Relaxed structures from a DFT study of a single Ag adatom at a B step (with a triangular microfacet) of Ag(111)

They can include metastable forms and reference structures, such as a clean host or a free molecule. Learned potentials proposed many of the starting structures, and made any amorphous part.

A clean slab (Ag96), relaxed in r2SCAN+rVV10 with the first 48 atoms held:
96
Lattice="11.5315 0 0 0 13.5219 0 0 0 25.5" pbc="T T F"
Ag 0 4.917 2
Ag 2.883 4.917 2
Ag 5.766 4.917 2
Ag 8.649 4.917 2
Ag 1.441 7.376 2.435
Ag 4.324 7.376 2.435
Ag 7.207 7.376 2.435
Ag 10.09 7.376 2.435
Ag 0 9.834 2.869
Ag 2.883 9.834 2.869
Ag 5.766 9.834 2.869
Ag 8.649 9.834 2.869
Ag 1.441 12.293 3.304
Ag 4.324 12.293 3.304
Ag 7.207 12.293 3.304
Ag 10.09 12.293 3.304
Ag 0 1.229 3.738
Ag 2.883 1.229 3.738
Ag 5.766 1.229 3.738
Ag 8.649 1.229 3.738
Ag 1.441 3.688 4.173
Ag 4.324 3.688 4.173
Ag 7.207 3.688 4.173
Ag 10.09 3.688 4.173
Ag 0 6.146 4.608
Ag 2.883 6.146 4.608
Ag 5.766 6.146 4.608
Ag 8.649 6.146 4.608
Ag 1.441 8.605 5.042
Ag 4.324 8.605 5.042
Ag 7.207 8.605 5.042
Ag 10.09 8.605 5.042
Ag 0 11.063 5.477
Ag 2.883 11.063 5.477
Ag 5.766 11.063 5.477
Ag 8.649 11.063 5.477
Ag 1.441 0 5.912
Ag 4.324 0 5.912
Ag 7.207 0 5.912
Ag 10.09 0 5.912
Ag 0 2.458 6.346
Ag 2.883 2.458 6.346
Ag 5.766 2.458 6.346
Ag 8.649 2.458 6.346
Ag 1.441 4.917 6.781
Ag 4.324 4.917 6.781
Ag 7.207 4.917 6.781
Ag 10.09 4.917 6.781
Ag 0 7.392 7.198
Ag 2.883 7.392 7.198
Ag 5.766 7.392 7.198
Ag 8.649 7.392 7.198
Ag 1.441 9.831 7.646
Ag 4.324 9.831 7.646
Ag 7.207 9.831 7.646
Ag 10.09 9.831 7.646
Ag 0 12.288 8.069
Ag 2.883 12.288 8.069
Ag 5.766 12.288 8.069
Ag 8.649 12.288 8.069
Ag 1.441 1.231 8.494
Ag 4.324 1.231 8.494
Ag 7.207 1.231 8.494
Ag 10.09 1.231 8.494
Ag 0 3.695 8.929
Ag 2.883 3.695 8.929
Ag 5.766 3.695 8.929
Ag 8.649 3.695 8.929
Ag 1.441 6.177 9.335
Ag 4.324 6.177 9.335
Ag 7.207 6.177 9.335
Ag 10.09 6.177 9.335
Ag 0 8.689 9.861
Ag 2.883 8.689 9.861
Ag 5.766 8.689 9.861
Ag 8.649 8.689 9.861
Ag 1.441 11.112 10.264
Ag 4.324 11.112 10.264
Ag 7.207 11.112 10.264
Ag 10.09 11.112 10.264
Ag 0 0.022 10.664
Ag 2.883 0.022 10.664
Ag 5.766 0.022 10.664
Ag 8.649 0.022 10.664
Ag 1.441 2.459 11.085
Ag 4.324 2.459 11.085
Ag 7.207 2.459 11.085
Ag 10.09 2.459 11.085
Ag 0 4.889 11.518
Ag 2.883 4.889 11.518
Ag 5.766 4.889 11.518
Ag 8.649 4.889 11.518
Ag 1.441 7.309 11.867
Ag 4.324 7.309 11.867
Ag 7.207 7.309 11.867
Ag 10.09 7.309 11.867

A clean slab (Ag96), relaxed in PBEsol with the first 48 atoms held:
96
Lattice="11.467 0 0 0 13.4463 0 0 0 25.3575" pbc="T T F"
Ag 0 4.889 1.989
Ag 2.867 4.889 1.989
Ag 5.734 4.889 1.989
Ag 8.6 4.889 1.989
Ag 1.433 7.334 2.421
Ag 4.3 7.334 2.421
Ag 7.167 7.334 2.421
Ag 10.034 7.334 2.421
Ag 0 9.779 2.853
Ag 2.867 9.779 2.853
Ag 5.734 9.779 2.853
Ag 8.6 9.779 2.853
Ag 1.433 12.224 3.285
Ag 4.3 12.224 3.285
Ag 7.167 12.224 3.285
Ag 10.034 12.224 3.285
Ag 0 1.222 3.717
Ag 2.867 1.222 3.717
Ag 5.734 1.222 3.717
Ag 8.6 1.222 3.717
Ag 1.433 3.667 4.15
Ag 4.3 3.667 4.15
Ag 7.167 3.667 4.15
Ag 10.034 3.667 4.15
Ag 0 6.112 4.582
Ag 2.867 6.112 4.582
Ag 5.734 6.112 4.582
Ag 8.6 6.112 4.582
Ag 1.433 8.557 5.014
Ag 4.3 8.557 5.014
Ag 7.167 8.557 5.014
Ag 10.034 8.557 5.014
Ag 0 11.002 5.446
Ag 2.867 11.002 5.446
Ag 5.734 11.002 5.446
Ag 8.6 11.002 5.446
Ag 1.433 0 5.878
Ag 4.3 0 5.878
Ag 7.167 0 5.878
Ag 10.034 0 5.878
Ag 0 2.445 6.311
Ag 2.867 2.445 6.311
Ag 5.734 2.445 6.311
Ag 8.6 2.445 6.311
Ag 1.433 4.889 6.743
Ag 4.3 4.889 6.743
Ag 7.167 4.889 6.743
Ag 10.034 4.889 6.743
Ag 0 7.346 7.156
Ag 2.867 7.346 7.156
Ag 5.734 7.346 7.156
Ag 8.6 7.346 7.156
Ag 1.433 9.769 7.601
Ag 4.3 9.769 7.601
Ag 7.167 9.769 7.601
Ag 10.034 9.769 7.601
Ag 0 12.213 8.017
Ag 2.867 12.213 8.017
Ag 5.734 12.213 8.017
Ag 8.6 12.213 8.017
Ag 1.433 1.216 8.441
Ag 4.3 1.216 8.441
Ag 7.167 1.216 8.441
Ag 10.034 1.216 8.441
Ag 0 3.666 8.873
Ag 2.867 3.666 8.873
Ag 5.734 3.666 8.873
Ag 8.6 3.666 8.873
Ag 1.433 6.131 9.279
Ag 4.3 6.131 9.279
Ag 7.167 6.131 9.279
Ag 10.034 6.131 9.279
Ag 0 8.625 9.801
Ag 2.867 8.625 9.801
Ag 5.734 8.625 9.801
Ag 8.6 8.625 9.801
Ag 1.433 11.039 10.188
Ag 4.3 11.039 10.188
Ag 7.167 11.039 10.188
Ag 10.034 11.039 10.188
Ag 0 0.009 10.588
Ag 2.867 0.009 10.588
Ag 5.734 0.009 10.588
Ag 8.6 0.009 10.588
Ag 1.433 2.431 11.008
Ag 4.3 2.431 11.008
Ag 7.167 2.431 11.008
Ag 10.034 2.431 11.008
Ag 0 4.844 11.439
Ag 2.867 4.844 11.439
Ag 5.734 4.844 11.439
Ag 8.6 4.844 11.439
Ag 1.433 7.245 11.791
Ag 4.3 7.245 11.791
Ag 7.167 7.245 11.791
Ag 10.034 7.245 11.791

A clean slab (Ag96), relaxed in RPBE with the first 48 atoms held:
96
Lattice="11.9102 0 0 0 13.9659 0 0 0 26.3374" pbc="T T F"
Ag 0 5.079 2.066
Ag 2.978 5.079 2.066
Ag 5.955 5.079 2.066
Ag 8.933 5.079 2.066
Ag 1.489 7.618 2.515
Ag 4.466 7.618 2.515
Ag 7.444 7.618 2.515
Ag 10.421 7.618 2.515
Ag 0 10.157 2.963
Ag 2.978 10.157 2.963
Ag 5.955 10.157 2.963
Ag 8.933 10.157 2.963
Ag 1.489 12.696 3.412
Ag 4.466 12.696 3.412
Ag 7.444 12.696 3.412
Ag 10.421 12.696 3.412
Ag 0 1.27 3.861
Ag 2.978 1.27 3.861
Ag 5.955 1.27 3.861
Ag 8.933 1.27 3.861
Ag 1.489 3.809 4.31
Ag 4.466 3.809 4.31
Ag 7.444 3.809 4.31
Ag 10.421 3.809 4.31
Ag 0 6.348 4.759
Ag 2.978 6.348 4.759
Ag 5.955 6.348 4.759
Ag 8.933 6.348 4.759
Ag 1.489 8.887 5.208
Ag 4.466 8.887 5.208
Ag 7.444 8.887 5.208
Ag 10.421 8.887 5.208
Ag 0 11.427 5.657
Ag 2.978 11.427 5.657
Ag 5.955 11.427 5.657
Ag 8.933 11.427 5.657
Ag 1.489 0 6.106
Ag 4.466 0 6.106
Ag 7.444 0 6.106
Ag 10.421 0 6.106
Ag 0 2.539 6.554
Ag 2.978 2.539 6.554
Ag 5.955 2.539 6.554
Ag 8.933 2.539 6.554
Ag 1.489 5.079 7.003
Ag 4.466 5.079 7.003
Ag 7.444 5.079 7.003
Ag 10.421 5.079 7.003
Ag 0 7.633 7.43
Ag 2.978 7.633 7.43
Ag 5.955 7.633 7.43
Ag 8.933 7.633 7.43
Ag 1.489 10.152 7.891
Ag 4.466 10.152 7.891
Ag 7.444 10.152 7.891
Ag 10.421 10.152 7.891
Ag 0 12.697 8.32
Ag 2.978 12.697 8.32
Ag 5.955 12.697 8.32
Ag 8.933 12.697 8.32
Ag 1.489 1.277 8.765
Ag 4.466 1.277 8.765
Ag 7.444 1.277 8.765
Ag 10.421 1.277 8.765
Ag 0 3.82 9.219
Ag 2.978 3.82 9.219
Ag 5.955 3.82 9.219
Ag 8.933 3.82 9.219
Ag 1.489 6.38 9.64
Ag 4.466 6.38 9.64
Ag 7.444 6.38 9.64
Ag 10.421 6.38 9.64
Ag 0 8.974 10.185
Ag 2.978 8.974 10.185
Ag 5.955 8.974 10.185
Ag 8.933 8.974 10.185
Ag 1.489 11.486 10.574
Ag 4.466 11.486 10.574
Ag 7.444 11.486 10.574
Ag 10.421 11.486 10.574
Ag 0 0.028 11.002
Ag 2.978 0.028 11.002
Ag 5.955 0.028 11.002
Ag 8.933 0.028 11.002
Ag 1.489 2.542 11.443
Ag 4.466 2.542 11.443
Ag 7.444 2.542 11.443
Ag 10.421 2.542 11.443
Ag 0 5.044 11.899
Ag 2.978 5.044 11.899
Ag 5.955 5.044 11.899
Ag 8.933 5.044 11.899
Ag 1.489 7.535 12.261
Ag 4.466 7.535 12.261
Ag 7.444 7.535 12.261
Ag 10.421 7.535 12.261
